Relaxed structures: Pm-3m CuAu3(100) on Fm-3m Cu(100)

5 cells of CuAu3(100) on 13 of Cu(100), with [02-1] along [015]; the film is strained by +1.8% and +1.8% in the plane and −2.5% along its normal. The learned potential PET-MAD placed the film on the substrate, for up to three pairs of terminations. DFT then relaxed up to 6 Å on each side of the interface, with the rest of the substrate held and the rest of the film rigid, and the same atoms of each slab alone.

The interface (45 Au and 106 Cu atoms), relaxed in r2SCAN+rVV10:
151
Lattice="-7.5718 -5.0479 0 5.0479 -7.5718 0 0 0 35.84" pbc="T T F"
Cu -2.524 -10.097 6.772
Cu 0 -10.097 6.772
Cu -5.048 -7.573 6.772
Cu -2.524 -7.573 6.772
Cu 0 -7.573 6.772
Cu 2.524 -7.573 6.772
Cu -5.048 -5.049 6.772
Cu -2.524 -5.049 6.772
Cu 0 -5.049 6.772
Cu 2.524 -5.049 6.772
Cu -2.524 -2.525 6.772
Cu 0 -2.525 6.772
Cu 0 -0.001 6.772
Cu -1.263 -11.359 8.49
Cu -3.787 -8.835 8.49
Cu -1.263 -8.835 8.49
Cu 1.261 -8.835 8.49
Cu -6.31 -6.311 8.49
Cu -3.787 -6.311 8.49
Cu -1.263 -6.311 8.49
Cu 1.261 -6.311 8.49
Cu 3.785 -6.311 8.49
Cu -3.787 -3.787 8.49
Cu -1.263 -3.787 8.49
Cu 1.261 -3.787 8.49
Cu -1.263 -1.263 8.49
Cu -2.523 -10.095 10.268
Cu 0.001 -10.095 10.268
Cu -5.047 -7.571 10.268
Cu -2.523 -7.571 10.268
Cu 0.001 -7.571 10.268
Cu 2.525 -7.571 10.268
Cu -7.571 -5.047 10.268
Cu -5.047 -5.047 10.268
Cu -2.523 -5.047 10.268
Cu 0.001 -5.047 10.268
Cu 2.525 -5.047 10.268
Cu -2.523 -2.523 10.268
Cu 0.001 -2.523 10.268
Cu -1.262 -11.358 12.022
Cu -3.786 -8.834 12.022
Cu -1.262 -8.834 12.022
Cu 1.262 -8.834 12.022
Cu -6.31 -6.31 12.022
Cu -3.786 -6.31 12.022
Cu -1.262 -6.31 12.022
Cu 1.262 -6.31 12.022
Cu 3.786 -6.31 12.022
Cu -3.786 -3.786 12.022
Cu -1.262 -3.786 12.022
Cu 1.262 -3.786 12.022
Cu -1.262 -1.262 12.022
Cu -2.519 -12.615 13.805
Cu -2.539 -10.086 13.812
Cu -0.019 -10.087 13.785
Cu -5.044 -7.586 13.814
Cu -2.541 -7.58 13.807
Cu -0.011 -7.561 13.796
Cu 2.545 -7.561 13.791
Cu -5.062 -5.071 13.796
Cu -2.534 -5.065 13.782
Cu 0.019 -5.052 13.8
Cu 2.538 -5.032 13.816
Cu -2.518 -2.529 13.782
Cu 0.015 -2.537 13.793
Cu 1.258 -8.817 15.501
Cu -3.814 -3.816 15.498
Cu -1.245 -3.814 15.529
Cu -1.235 -1.272 15.54
Cu -1.276 -11.335 15.563
Cu -1.299 -8.811 15.587
Cu -6.313 -6.35 15.586
Cu -3.805 -6.344 15.604
Cu -1.29 -6.304 15.555
Cu 1.314 -6.299 15.559
Cu 3.804 -6.296 15.617
Cu 1.28 -3.788 15.63
Cu -3.795 -8.83 15.668
Cu -2.586 -2.592 17.134
Cu 0.054 -7.517 17.22
Cu 0.055 -10.065 17.281
Cu 2.556 -7.683 17.34
Cu -7.52 -5.086 17.309
Cu -0.018 -5.087 17.292
Cu -5.078 -5.006 17.268
Cu -2.537 -4.996 17.331
Cu -2.462 -10.045 17.436
Cu -0.102 -2.566 17.402
Cu -5.118 -7.588 17.487
Cu -2.547 -7.494 17.45
Cu 2.553 -5.117 17.451
Cu -0.964 -11.314 19.133
Au -0.932 -8.626 19.208
Cu 1.272 -6.726 19.201
Cu -1.248 -5.987 19.191
Cu -3.715 -8.787 19.346
Au 3.964 -6.479 19.263
Cu -6.649 -6.31 19.265
Au -3.962 -5.999 19.281
Au 1.085 -4.012 19.302
Au -1.823 -1.811 19.315
Au 1.041 -8.811 21.146
Au -3.361 -4.007 21.135
Au -5.331 -7.574 21.344
Au -0.637 -3.32 21.349
Au -1.907 -9.805 21.374
Au -2.507 -6.989 21.359
Au 0.131 -6.062 21.407
Au 2.84 -5.306 21.423
Au -6.067 -4.878 21.41
Au 3.779 -8.071 21.587
Cu -0.02 -10.646 23.22
Cu -3.602 -8.625 23.294
Au -0.768 -7.961 23.279
Cu 1.908 -7.116 23.323
Au -4.262 -5.843 23.291
Cu -1.612 -5.088 23.271
Au 1.159 -4.282 23.331
Au -2.424 -2.371 23.277
Cu 0.485 -1.58 23.344
Au -2.828 -11.37 23.387
Au -1.828 -9.64 25.267
Au 0.95 -8.883 25.267
Au 3.725 -8.126 25.267
Au -5.362 -7.621 25.267
Au -2.584 -6.864 25.267
Au 0.191 -6.106 25.267
Au 2.969 -5.349 25.267
Au -6.117 -4.844 25.267
Au -3.343 -4.087 25.267
Au -0.565 -3.33 25.267
Au -2.835 -11.408 27.204
Au -0.816 -7.875 27.204
Au -4.35 -5.855 27.204
Au 1.203 -4.341 27.204
Au -2.33 -2.322 27.204
Cu -0.058 -10.647 27.253
Cu -3.591 -8.627 27.253
Cu 1.962 -7.113 27.253
Cu -1.572 -5.094 27.253
Cu 0.447 -1.56 27.253
Au -1.824 -9.641 29.126
Au 0.954 -8.881 29.125
Au 3.729 -8.127 29.126
Au -5.357 -7.622 29.126
Au -2.579 -6.862 29.125
Au 0.196 -6.107 29.126
Au 2.973 -5.348 29.125
Au -6.113 -4.843 29.125
Au -3.338 -4.088 29.126
Au -0.56 -3.329 29.125

The strained slab of Pm-3m CuAu3(100) alone (45 Au and 15 Cu atoms), relaxed in r2SCAN+rVV10:
60
Lattice="-7.5718 -5.0479 0 5.0479 -7.5718 0 0 0 23.04" pbc="T T F"
Au -2.856 -11.522 6.682
Au -0.763 -7.869 6.662
Au -4.513 -5.982 6.652
Au 1.214 -4.346 6.685
Au -2.23 -2.164 6.656
Cu -0.18 -10.664 6.862
Cu -3.68 -8.609 6.883
Cu 1.976 -7.141 6.882
Cu -1.41 -5.168 6.869
Cu 0.425 -1.569 6.88
Au -3.323 -4.115 8.442
Au -1.88 -9.627 8.604
Au 0.93 -8.958 8.639
Au -2.585 -6.851 8.596
Au -5.392 -7.636 8.726
Au 0.235 -6.156 8.691
Au 2.971 -5.366 8.654
Au -6.107 -4.833 8.691
Au -0.58 -3.362 8.652
Au 3.724 -8.138 8.755
Au -2.831 -11.393 10.627
Cu -0.058 -10.662 10.563
Cu -3.586 -8.623 10.575
Au -0.839 -7.909 10.604
Cu 1.941 -7.158 10.6
Au -4.307 -5.828 10.595
Cu -1.592 -5.127 10.553
Au 1.191 -4.365 10.63
Au -2.37 -2.403 10.6
Cu 0.442 -1.58 10.607
Au -1.833 -9.66 12.555
Au 0.945 -8.902 12.556
Au 3.72 -8.145 12.555
Au -5.366 -7.641 12.555
Au -2.588 -6.883 12.556
Au 0.186 -6.126 12.555
Au 2.964 -5.369 12.556
Au -6.122 -4.864 12.556
Au -3.347 -4.107 12.555
Au -0.569 -3.35 12.556
Au -2.84 -11.428 14.492
Cu -0.062 -10.666 14.541
Cu -3.596 -8.647 14.541
Au -0.821 -7.894 14.492
Cu 1.957 -7.133 14.541
Au -4.354 -5.875 14.492
Cu -1.577 -5.114 14.541
Au 1.198 -4.361 14.492
Au -2.335 -2.342 14.492
Cu 0.443 -1.58 14.541
Au -1.828 -9.661 16.415
Au 0.949 -8.901 16.413
Au 3.725 -8.146 16.415
Au -5.362 -7.641 16.415
Au -2.584 -6.882 16.413
Au 0.191 -6.127 16.415
Au 2.969 -5.367 16.413
Au -6.118 -4.863 16.413
Au -3.342 -4.108 16.415
Au -0.565 -3.348 16.413

The interface (45 Au and 106 Cu atoms), relaxed in r2SCAN+rVV10:
151
Lattice="-7.5718 -5.0479 0 5.0479 -7.5718 0 0 0 35.84" pbc="T T F"
Cu -2.524 -10.097 6.703
Cu 0 -10.097 6.703
Cu -5.048 -7.573 6.703
Cu -2.524 -7.573 6.703
Cu 0 -7.573 6.703
Cu 2.524 -7.573 6.703
Cu -5.048 -5.049 6.703
Cu -2.524 -5.049 6.703
Cu 0 -5.049 6.703
Cu 2.524 -5.049 6.703
Cu -2.524 -2.525 6.703
Cu 0 -2.525 6.703
Cu 0 -0.001 6.703
Cu -1.263 -11.359 8.421
Cu -3.787 -8.835 8.421
Cu -1.263 -8.835 8.421
Cu 1.261 -8.835 8.421
Cu -6.31 -6.311 8.421
Cu -3.787 -6.311 8.421
Cu -1.263 -6.311 8.421
Cu 1.261 -6.311 8.421
Cu 3.785 -6.311 8.421
Cu -3.787 -3.787 8.421
Cu -1.263 -3.787 8.421
Cu 1.261 -3.787 8.421
Cu -1.263 -1.263 8.421
Cu -2.523 -10.095 10.198
Cu 0.001 -10.095 10.198
Cu -5.047 -7.571 10.198
Cu -2.523 -7.571 10.198
Cu 0.001 -7.571 10.198
Cu 2.525 -7.571 10.198
Cu -7.571 -5.047 10.198
Cu -5.047 -5.047 10.198
Cu -2.523 -5.047 10.198
Cu 0.001 -5.047 10.198
Cu 2.525 -5.047 10.198
Cu -2.523 -2.523 10.198
Cu 0.001 -2.523 10.198
Cu -1.262 -11.358 11.952
Cu -3.786 -8.834 11.952
Cu -1.262 -8.834 11.952
Cu 1.262 -8.834 11.952
Cu -6.31 -6.31 11.952
Cu -3.786 -6.31 11.952
Cu -1.262 -6.31 11.952
Cu 1.262 -6.31 11.952
Cu 3.786 -6.31 11.952
Cu -3.786 -3.786 11.952
Cu -1.262 -3.786 11.952
Cu 1.262 -3.786 11.952
Cu -1.262 -1.262 11.952
Cu -2.533 -10.078 13.717
Cu 0.018 -10.087 13.718
Cu -5.056 -7.579 13.729
Cu -2.515 -7.562 13.728
Cu 2.516 -7.564 13.729
Cu 5.03 -7.582 13.718
Cu 0.009 -7.548 13.734
Cu -5.038 -5.066 13.719
Cu -2.5 -5.056 13.735
Cu 2.501 -5.038 13.734
Cu -2.515 -2.533 13.729
Cu -0.008 -2.547 13.736
Cu -0.001 -5.047 13.755
Cu -1.262 -11.359 15.406
Cu -3.803 -8.813 15.497
Cu -1.231 -8.804 15.472
Cu 1.282 -8.816 15.497
Cu -6.341 -6.338 15.476
Cu -3.766 -6.329 15.501
Cu 3.759 -6.279 15.472
Cu -3.755 -3.817 15.476
Cu -1.281 -1.282 15.5
Cu -1.244 -6.301 15.569
Cu 1.254 -6.29 15.565
Cu -1.255 -3.802 15.572
Cu 1.244 -3.791 15.568
Cu 0.015 -10.152 17.147
Cu -2.466 -10.079 17.147
Cu -2.542 -12.563 17.154
Cu -5.104 -5.063 17.152
Cu 0.071 -7.659 17.346
Cu -2.505 -7.633 17.278
Cu 2.58 -7.553 17.266
Cu -5.062 -7.511 17.274
Cu 2.616 -4.976 17.346
Cu -2.588 -2.539 17.283
Cu -2.61 -5.119 17.355
Cu 0.003 -5.046 17.384
Cu -0.071 -2.434 17.354
Au -1.133 -9.299 19.248
Au -4.243 -3.905 19.248
Au -3.308 -11.224 19.256
Au -1.223 -6.549 19.309
Au 1.51 -6.28 19.302
Au -6.431 -5.841 19.255
Au -1.493 -3.812 19.312
Au 1.244 -3.547 19.306
Au 2.593 -8.808 19.548
Au -3.786 -7.545 19.551
Au -1.242 -11.353 21.198
Au 0.554 -7.951 21.254
Au -2.869 -5.565 21.272
Cu 0.023 -5.048 21.317
Au 2.914 -4.513 21.264
Au -0.5 -2.166 21.279
Cu -2.122 -8.484 21.486
Cu 3.487 -7.179 21.504
Cu -5.413 -6.624 21.498
Cu -3.414 -2.897 21.478
Au -3.007 -10.395 23.291
Au -0.286 -9.58 23.288
Au 2.547 -8.831 23.308
Au -3.762 -7.561 23.308
Au -1.018 -6.758 23.257
Au 1.737 -6.09 23.258
Au -4.513 -4.725 23.293
Au -1.687 -3.998 23.266
Au 1.075 -3.332 23.266
Au 0.335 -0.501 23.296
Au -1.234 -11.351 25.232
Au 0.785 -7.818 25.232
Au -2.748 -5.798 25.232
Au 2.804 -4.284 25.232
Au -0.729 -2.265 25.232
Cu -1.996 -8.574 25.251
Cu 3.556 -7.06 25.251
Cu -5.53 -6.555 25.251
Cu 0.023 -5.04 25.251
Cu -3.511 -3.021 25.251
Au -2.999 -10.343 27.2
Au -0.224 -9.585 27.2
Au 2.553 -8.829 27.2
Au -3.757 -7.566 27.2
Au -0.98 -6.81 27.2
Au 1.795 -6.052 27.2
Au -4.514 -4.791 27.2
Au -1.738 -4.033 27.2
Au 1.039 -3.276 27.2
Au 0.281 -0.499 27.2
Cu -1.988 -8.574 28.963
Cu 3.565 -7.06 28.963
Cu -5.522 -6.555 28.963
Cu 0.031 -5.041 28.963
Cu -3.503 -3.022 28.963
Au -1.233 -11.351 29.193
Au 0.786 -7.818 29.193
Au -2.747 -5.799 29.193
Au 2.806 -4.284 29.193
Au -0.728 -2.265 29.193

The strained slab of Pm-3m CuAu3(100) alone (45 Au and 15 Cu atoms), relaxed in r2SCAN+rVV10:
60
Lattice="-7.5718 -5.0479 0 5.0479 -7.5718 0 0 0 23.04" pbc="T T F"
Au -3 -10.34 6.641
Au -0.224 -9.584 6.641
Au 2.553 -8.826 6.641
Au -3.757 -7.564 6.641
Au -0.98 -6.807 6.641
Au 1.795 -6.05 6.641
Au -4.514 -4.787 6.641
Au -1.738 -4.031 6.641
Au 1.039 -3.273 6.641
Au 0.281 -0.497 6.641
Cu -1.991 -8.573 8.51
Cu 3.561 -7.058 8.51
Cu -5.525 -6.553 8.51
Cu 0.028 -5.039 8.51
Cu -3.506 -3.02 8.51
Au -1.234 -11.351 8.55
Au 0.786 -7.817 8.55
Au -2.748 -5.798 8.55
Au 2.805 -4.284 8.55
Au -0.729 -2.265 8.55
Au -3.001 -10.341 10.493
Au -0.226 -9.583 10.493
Au 2.552 -8.827 10.493
Au -3.759 -7.564 10.493
Au -0.982 -6.808 10.493
Au 1.794 -6.05 10.493
Au -4.515 -4.788 10.493
Au -1.74 -4.03 10.493
Au 1.038 -3.274 10.493
Au 0.279 -0.497 10.493
Au -1.233 -11.351 12.437
Au 0.786 -7.817 12.437
Au -2.747 -5.798 12.437
Au 2.805 -4.284 12.437
Au -0.728 -2.265 12.437
Cu -1.995 -8.574 12.456
Cu 3.557 -7.059 12.456
Cu -5.529 -6.555 12.456
Cu 0.024 -5.04 12.456
Cu -3.51 -3.021 12.456
Au -2.998 -10.343 14.405
Au -0.223 -9.585 14.406
Au 2.554 -8.829 14.405
Au -3.756 -7.566 14.406
Au -0.979 -6.81 14.405
Au 1.796 -6.052 14.406
Au -4.513 -4.791 14.405
Au -1.737 -4.032 14.406
Au 1.04 -3.276 14.405
Au 0.282 -0.499 14.406
Cu -1.987 -8.574 16.168
Cu 3.566 -7.06 16.168
Cu -5.521 -6.555 16.168
Cu 0.032 -5.041 16.168
Cu -3.502 -3.021 16.168
Au -1.232 -11.351 16.398
Au 0.787 -7.818 16.398
Au -2.746 -5.798 16.398
Au 2.807 -4.284 16.398
Au -0.727 -2.265 16.398
